Relaxed crystal structures

YAlO3 (Pnma), relaxed in PBE0:
{"group": "Pnma", "cell": {"a": 5.328, "b": 7.36, "c": 5.167}, "sites": [["Y", "4c", 0.0547, 0.25, 0.4874], ["Al", "4a", 0, 0, 0], ["O", "4c", 0.4771, 0.25, 0.5854], ["O", "8d", 0.2056, 0.545, 0.7052]]}

LuGaO3 (P63cm), relaxed in PBE0:
{"group": "P6_3cm", "cell": {"a": 5.954, "c": 11.597}, "sites": [["Lu", "2a", 0, 0, 0], ["Lu", "4b", "1/3", "2/3", 0.0413], ["Ga", "6c", 0.3342, 0, 0.2744], ["O", "2a", 0, 0, 0.2976], ["O", "4b", "1/3", "2/3", 0.2553], ["O", "6c", 0.3062, 0, 0.1114], ["O", "6c", 0.3602, 0, 0.4363]]}

AlAsO3 (R-3), relaxed in PBE0:
{"group": "R-3", "cell": {"a": 4.748, "c": 22.292}, "sites": [["Al", "6c", 0, 0, 0.1667], ["As", "6c", 0, 0, 0.4162], ["O", "18f", 0.0001, 0.3362, 0.5466]]}

AlAsO3 (Pnma), relaxed in PBE0:
{"group": "Pnma", "cell": {"a": 5.54, "b": 7.246, "c": 4.88}, "sites": [["Al", "4b", 0, 0, 0.5], ["As", "4c", -0.0003, 0.25, 0.9831], ["O", "4c", 0.038, 0.25, 0.3582], ["O", "8d", 0.1924, 0.0609, 0.8482]]}

MgSnO3 (R-3), relaxed in PBE0:
{"group": "R-3", "cell": {"a": 5.256, "c": 14.102}, "sites": [["Mg", "6c", 0, 0, 0.1431], ["Sn", "6c", 0, 0, 0.352], ["O", "18f", 0.0066, 0.3038, 0.2517]]}
